Relaxed surfaces of La9Sb5O5 (P4/n)

Miller indices refer to the conventional cell with roughly a = 10.4 Å, c = 9.3 Å. A slab's termination, or an adsorbate's site, needn't be the most stable one. Unless it was free, the lattice is the bulk crystal's, which may come from another functional.

A (001) slab with OH added as an adsorbate (HLa18O11Sb10), relaxed in RPBE with the first 23 atoms held:
40
Lattice="10.5632 0 0 0 10.5632 0 0 0 22.1581" pbc="T T F"
La 9.043 0.495 6.667
La 6.802 4.786 6.667
La 0.495 6.802 6.667
La 4.786 9.043 6.667
Sb 7.922 7.922 6.793
La 2.641 2.641 6.856
Sb 5.833 1.612 6.978
Sb 10.012 3.67 6.978
Sb 3.67 5.833 6.978
Sb 1.612 10.012 6.978
O 9.172 0.298 8.916
O 6.672 4.983 8.916
O 0.298 6.672 8.916
O 4.983 9.172 8.916
O 2.641 2.641 9.126
La 8.787 5.518 9.794
La 5.518 7.057 9.794
La 10.327 8.787 9.794
La 7.057 10.327 9.794
La 3.506 0.236 9.864
La 0.236 1.776 9.864
La 5.045 3.506 9.864
La 1.776 5.045 9.864
O 7.914 7.926 10.487
O 5.644 1.454 10.729
O 10.195 3.825 10.728
O 3.85 5.641 10.752
O 1.433 10.205 10.754
Sb 0.355 6.78 12.456
Sb 4.893 9.056 12.465
Sb 9.008 0.498 12.687
Sb 6.833 4.776 12.686
La 7.91 7.925 12.781
Sb 2.638 2.645 12.863
La 5.801 1.583 12.988
La 10.031 3.688 12.987
La 3.617 6.057 13.078
La 1.689 9.797 13.078
O 2.595 7.891 14.521
H 1.791 7.48 14.892

A (001) slab with N added as an adsorbate (La18NO10Sb10), relaxed in RPBE with the first 23 atoms held:
39
Lattice="10.5632 0 0 0 10.5632 0 0 0 22.1581" pbc="T T F"
La 9.043 0.495 6.667
La 6.802 4.786 6.667
La 0.495 6.802 6.667
La 4.786 9.043 6.667
Sb 7.922 7.922 6.793
La 2.641 2.641 6.856
Sb 5.833 1.612 6.978
Sb 10.012 3.67 6.978
Sb 3.67 5.833 6.978
Sb 1.612 10.012 6.978
O 9.172 0.298 8.916
O 6.672 4.983 8.916
O 0.298 6.672 8.916
O 4.983 9.172 8.916
O 2.641 2.641 9.126
La 8.787 5.518 9.794
La 5.518 7.057 9.794
La 10.327 8.787 9.794
La 7.057 10.327 9.794
La 3.506 0.236 9.864
La 0.236 1.776 9.864
La 5.045 3.506 9.864
La 1.776 5.045 9.864
O 7.9 7.94 10.503
O 5.604 1.377 10.725
O 10.258 3.884 10.651
O 3.963 5.531 10.666
O 1.4 10.267 10.715
N 1.524 5.303 12.358
Sb 8.994 0.554 12.637
Sb 6.954 4.704 12.632
Sb 4.716 8.933 12.617
Sb 0.388 7.155 12.752
La 7.842 7.925 12.794
Sb 2.809 2.454 12.926
La 5.867 1.476 12.984
La 10.351 3.927 12.972
La 3.668 5.709 12.982
La 1.531 10.109 13.005

A (001) slab with N added as an adsorbate (La18NO10Sb10), relaxed in RPBE with the first 23 atoms held:
39
Lattice="10.5632 0 0 0 10.5632 0 0 0 22.1581" pbc="T T F"
La 9.043 0.495 6.667
La 6.802 4.786 6.667
La 0.495 6.802 6.667
La 4.786 9.043 6.667
Sb 7.922 7.922 6.793
La 2.641 2.641 6.856
Sb 5.833 1.612 6.978
Sb 10.012 3.67 6.978
Sb 3.67 5.833 6.978
Sb 1.612 10.012 6.978
O 9.172 0.298 8.916
O 6.672 4.983 8.916
O 0.298 6.672 8.916
O 4.983 9.172 8.916
O 2.641 2.641 9.126
La 8.787 5.518 9.794
La 5.518 7.057 9.794
La 10.327 8.787 9.794
La 7.057 10.327 9.794
La 3.506 0.236 9.864
La 0.236 1.776 9.864
La 5.045 3.506 9.864
La 1.776 5.045 9.864
O 8.052 7.847 10.437
O 5.509 1.403 10.641
O 10.329 3.916 10.73
O 3.906 5.553 10.707
O 1.378 10.302 10.712
N 6.424 9.716 12.134
Sb 6.938 4.711 12.619
Sb 9.112 0.713 12.69
Sb 0.588 6.94 12.657
Sb 4.438 8.792 12.671
Sb 2.687 2.618 12.834
La 7.846 8.046 12.77
La 5.849 1.252 12.931
La 10.163 3.839 12.999
La 3.785 5.68 12.993
La 1.502 10.114 13.004
